Relaxed structures from a DFT study of F on O's site next to a vacancy of Si in SiO2 (P3221)

They can include metastable forms, forms that only their symmetry keeps from distorting, and reference structures, such as a clean host or a free molecule. Many lattices were held, and may come from another functional. Learned potentials proposed many of the starting structures, and made any amorphous part.

A supercell with the defect (1 F, 47 O and 23 Si atoms, charge +1), relaxed in r2SCAN:
71
Lattice="0 -8.5203 -5.416 0 8.5203 -5.416 9.8384 0 -5.416" pbc="T T T"
O 8.153 0.584 -13.806
O 8.823 3.034 -13.193
O 6.319 -1.166 -13.142
Si 7.196 0.074 -12.612
Si 9.697 4.257 -12.623
O 6.232 1.249 -12.066
O 8.699 5.299 -11.907
O 3.324 -0.584 -11.366
O 5.585 3.669 -11.352
O 8.134 -0.322 -11.33
Si 3.747 -2.037 -10.801
Si 6.17 2.279 -10.82
Si 8.647 6.497 -10.836
O 7.652 2.538 -10.203
O 7.738 -5.95 -10.103
O 5.197 -1.839 -10.118
O 2.833 2.478 -10.095
Si 8.59 -0.917 -9.938
O 2.725 -2.59 -9.675
O 0.335 1.695 -9.656
O 7.549 6.174 -9.725
O 5.284 1.666 -9.621
O 7.695 -2.122 -9.399
Si 8.771 2.026 -9.199
Si 8.734 -6.547 -8.986
Si 1.267 -2.398 -9.018
Si 3.826 1.911 -8.958
Si 6.147 6.312 -8.964
Si 6.152 -2.17 -8.883
O 8.252 0.415 -8.696
O 0.851 -3.958 -8.517
O 9.234 4.319 -8.518
O 3.283 0.491 -8.413
O 5.701 4.878 -8.37
O 5.838 -3.582 -8.215
O 3.953 -5.373 -7.988
O 8.995 3.025 -7.886
O 1.375 -1.301 -7.831
O 6.112 -0.962 -7.782
O 3.935 3.007 -7.767
Si 2.292 -0.087 -7.27
Si 7.264 0.018 -7.26
Si 4.769 -4.241 -7.187
Si 4.793 4.252 -7.187
O 1.388 1.146 -6.744
O 6.639 1.378 -6.729
O 1.485 -7.292 -6.572
O 3.814 -3.087 -6.589
O 3.826 5.401 -6.587
O 8.287 -0.65 -6.232
O 0.925 3.677 -6.132
O 3.181 -0.606 -6.029
O 5.761 3.727 -5.997
F 0.89 -4.855 -5.83
Si 1.4 2.246 -5.563
Si 3.686 -1.996 -5.396
Si 6.339 2.339 -5.429
Si 1.38 -6.261 -5.332
O 2.817 2.398 -4.831
O 0.231 6.681 -4.699
O 5.079 -1.698 -4.642
O 0.279 -1.328 -4.506
O 0.315 1.691 -4.475
O 5.283 1.671 -4.396
O 2.623 -2.526 -4.305
Si 3.857 1.96 -3.672
Si 1.285 -2.158 -3.514
O 0.628 -3.529 -3.001
O 3.36 0.615 -2.924
O 1.505 -1.156 -2.271
Si 2.432 0.048 -1.725

A supercell with the defect (1 F, 47 O and 23 Si atoms, charge +1), relaxed in HSE06:
71
Lattice="0 -8.5203 -5.416 0 8.5203 -5.416 9.8384 0 -5.416" pbc="T T T"
O 8.162 0.595 -13.799
O 8.843 3.042 -13.203
O 6.336 -1.159 -13.148
Si 7.209 0.076 -12.612
Si 9.711 4.255 -12.618
O 6.249 1.245 -12.059
O 8.712 5.283 -11.89
O 3.319 -0.605 -11.369
O 5.588 3.658 -11.358
O 8.144 -0.327 -11.335
Si 3.729 -2.055 -10.797
Si 6.168 2.274 -10.82
Si 8.638 6.491 -10.839
O 7.639 2.542 -10.185
O 7.727 -5.944 -10.088
O 5.167 -1.856 -10.098
O 2.82 2.484 -10.072
Si 8.585 -0.915 -9.94
O 2.689 -2.605 -9.689
O 0.322 1.695 -9.674
O 7.526 6.177 -9.745
O 5.271 1.662 -9.635
O 7.678 -2.11 -9.411
Si 8.771 2.023 -9.207
Si 8.735 -6.54 -8.988
Si 1.246 -2.394 -9.016
Si 3.826 1.912 -8.955
Si 6.141 6.321 -8.963
Si 6.144 -2.161 -8.88
O 8.253 0.418 -8.7
O 0.807 -3.936 -8.498
O 9.229 4.332 -8.469
O 3.289 0.493 -8.411
O 5.697 4.894 -8.363
O 5.853 -3.565 -8.193
O 3.97 -5.353 -8.007
O 9.032 3.03 -7.912
O 1.381 -1.3 -7.836
O 6.11 -0.944 -7.795
O 3.955 3.003 -7.767
Si 2.301 -0.091 -7.276
Si 7.268 0.019 -7.267
Si 4.78 -4.237 -7.186
Si 4.801 4.251 -7.186
O 1.404 1.141 -6.749
O 6.66 1.375 -6.72
O 1.505 -7.291 -6.562
O 3.825 -3.094 -6.577
O 3.826 5.382 -6.575
O 8.286 -0.67 -6.255
O 0.934 3.664 -6.136
O 3.185 -0.617 -6.039
O 5.778 3.725 -6.01
F 0.901 -4.856 -5.834
Si 1.399 2.233 -5.567
Si 3.683 -2 -5.394
Si 6.342 2.34 -5.432
Si 1.381 -6.26 -5.33
O 2.799 2.385 -4.811
O 0.206 6.695 -4.684
O 5.06 -1.691 -4.624
O 0.265 -1.34 -4.501
O 0.295 1.673 -4.506
O 5.273 1.679 -4.415
O 2.61 -2.526 -4.317
Si 3.861 1.968 -3.671
Si 1.285 -2.15 -3.515
O 0.641 -3.514 -2.981
O 3.387 0.633 -2.899
O 1.518 -1.132 -2.295
Si 2.446 0.052 -1.723

A supercell with the defect (1 F, 47 O and 23 Si atoms, charge +1), relaxed in PBEsol:
71
Lattice="0 -8.5203 -5.416 0 8.5203 -5.416 9.8384 0 -5.416" pbc="T T T"
O 8.144 0.565 -13.829
O 8.807 3.018 -13.17
O 6.298 -1.175 -13.123
Si 7.187 0.076 -12.615
Si 9.687 4.258 -12.622
O 6.219 1.264 -12.082
O 8.676 5.309 -11.919
O 3.318 -0.567 -11.345
O 8.137 -0.311 -11.332
O 5.575 3.688 -11.328
Si 3.748 -2.034 -10.796
Si 6.169 2.284 -10.817
Si 8.653 6.502 -10.83
O 7.663 2.554 -10.211
O 7.754 -5.928 -10.115
O 5.219 -1.837 -10.14
O 2.85 2.486 -10.113
Si 8.6 -0.909 -9.934
O 7.576 6.162 -9.69
O 2.749 -2.601 -9.644
O 5.299 1.65 -9.605
O 0.349 1.686 -9.645
O 7.718 -2.134 -9.389
Si 8.777 2.036 -9.192
Si 8.735 -6.551 -8.986
Si 1.271 -2.408 -9.01
Si 3.826 1.9 -8.958
Si 6.149 6.306 -8.959
Si 6.161 -2.177 -8.886
O 8.257 0.415 -8.691
O 0.853 -3.977 -8.525
O 9.239 4.301 -8.535
O 3.277 0.468 -8.428
O 5.691 4.861 -8.381
O 5.846 -3.604 -8.227
O 3.939 -5.385 -7.974
O 8.99 3.037 -7.863
O 1.352 -1.314 -7.807
O 6.099 -0.968 -7.775
O 3.917 2.99 -7.749
Si 2.279 -0.088 -7.268
Si 7.258 0.02 -7.258
Si 4.764 -4.24 -7.187
Si 4.777 4.25 -7.183
O 1.37 1.161 -6.764
O 6.633 1.398 -6.748
O 1.467 -7.281 -6.591
O 3.8 -3.071 -6.611
O 3.799 5.408 -6.599
O 8.283 -0.63 -6.208
O 0.924 3.701 -6.118
O 3.171 -0.585 -6.008
O 5.751 3.747 -5.978
F 0.886 -4.837 -5.829
Si 1.403 2.254 -5.565
Si 3.691 -1.989 -5.397
Si 6.341 2.348 -5.428
Si 1.381 -6.253 -5.337
O 2.835 2.407 -4.847
O 5.103 -1.687 -4.664
O 0.257 6.69 -4.716
O 0.3 -1.321 -4.526
O 0.331 1.681 -4.46
O 5.3 1.655 -4.385
O 2.644 -2.543 -4.289
Si 3.86 1.95 -3.672
Si 1.288 -2.165 -3.514
O 0.616 -3.547 -3.024
O 3.356 0.591 -2.937
O 1.488 -1.174 -2.25
Si 2.422 0.044 -1.723

A supercell with the defect (1 F, 47 O and 23 Si atoms, charge +1), relaxed in RPBE:
71
Lattice="0 -8.5203 -5.416 0 8.5203 -5.416 9.8384 0 -5.416" pbc="T T T"
O 8.135 0.566 -13.863
O 8.788 3.026 -13.174
O 6.294 -1.184 -13.117
Si 7.196 0.073 -12.629
Si 9.685 4.261 -12.625
O 6.23 1.258 -12.071
O 8.677 5.343 -11.948
O 8.181 -0.326 -11.368
O 3.277 -0.557 -11.335
O 5.612 3.707 -11.331
Si 3.729 -2.026 -10.79
Si 6.188 2.292 -10.809
Si 8.669 6.514 -10.823
O 7.775 -5.903 -10.153
O 5.215 -1.812 -10.155
O 7.689 2.562 -10.198
O 2.864 2.507 -10.143
Si 8.615 -0.957 -9.972
O 7.612 6.138 -9.667
O 2.755 -2.61 -9.614
O 0.364 1.694 -9.646
O 5.306 1.658 -9.597
O 7.72 -2.189 -9.45
Si 8.785 2.016 -9.165
Si 8.736 -6.539 -9.004
Si 1.267 -2.407 -8.985
Si 3.818 1.91 -8.967
Si 6.166 6.3 -8.966
Si 6.165 -2.206 -8.915
O 8.263 0.382 -8.694
O 0.843 -3.973 -8.479
O 3.259 0.473 -8.439
O 9.192 4.332 -8.359
O 5.678 4.855 -8.401
O 5.834 -3.645 -8.277
O 3.915 -5.409 -7.932
O 1.326 -1.309 -7.776
O 6.121 -1.02 -7.77
O 8.968 2.995 -7.803
O 3.886 2.999 -7.748
Si 2.271 -0.078 -7.259
Si 4.767 -4.248 -7.188
Si 7.253 0.006 -7.249
Si 4.761 4.259 -7.189
O 6.592 1.382 -6.759
O 1.357 1.171 -6.747
O 1.446 -7.246 -6.621
O 3.806 -3.067 -6.617
O 3.773 5.418 -6.603
O 8.282 -0.596 -6.168
O 0.907 3.713 -6.092
O 3.189 -0.568 -6.007
O 5.75 3.764 -5.985
F 0.879 -4.787 -5.807
Si 1.407 2.266 -5.544
Si 1.38 -6.224 -5.351
Si 3.719 -1.977 -5.4
Si 6.342 2.356 -5.437
O 2.856 2.434 -4.849
O 5.152 -1.668 -4.697
O 0.284 6.705 -4.722
O 0.32 -1.37 -4.57
O 0.363 1.684 -4.409
O 5.319 1.665 -4.364
O 2.696 -2.537 -4.262
Si 3.864 1.948 -3.663
Si 1.308 -2.182 -3.521
O 0.653 -3.579 -3.031
O 3.351 0.57 -2.952
O 1.446 -1.163 -2.26
Si 2.394 0.053 -1.732
